Relaxed crystal structures

CaCu3V4O12 (R-3), relaxed in r2SCAN+U:
{"group": "R-3", "cell": {"a": 10.324, "c": 6.3}, "sites": [["Ca", "3a", 0, 0, 0], ["Cu", "9e", 0.5, 0, 0], ["V", "3b", 0, 0, 0.5], ["V", "9d", 0.5, 0, 0.5], ["O", "18f", 0.0183, 0.1593, 0.6789], ["O", "18f", 0.0443, 0.2645, 0.074]]}

NdMn3V4O12 (Im-3), relaxed in r2SCAN:
{"group": "Im-3", "cell": {"a": 7.438}, "sites": [["Nd", "2a", 0, 0, 0], ["Mn", "6b", 0, 0.5, 0.5], ["V", "8c", 0.25, 0.25, 0.25], ["O", "24g", 0, 0.1775, 0.3042]]}

NdZn3V4O12 (Im-3), relaxed in r2SCAN:
{"group": "Im-3", "cell": {"a": 7.399}, "sites": [["Nd", "2a", 0, 0, 0], ["Zn", "6b", 0, 0.5, 0.5], ["V", "8c", 0.25, 0.25, 0.25], ["O", "24g", 0, 0.1843, 0.2981]]}
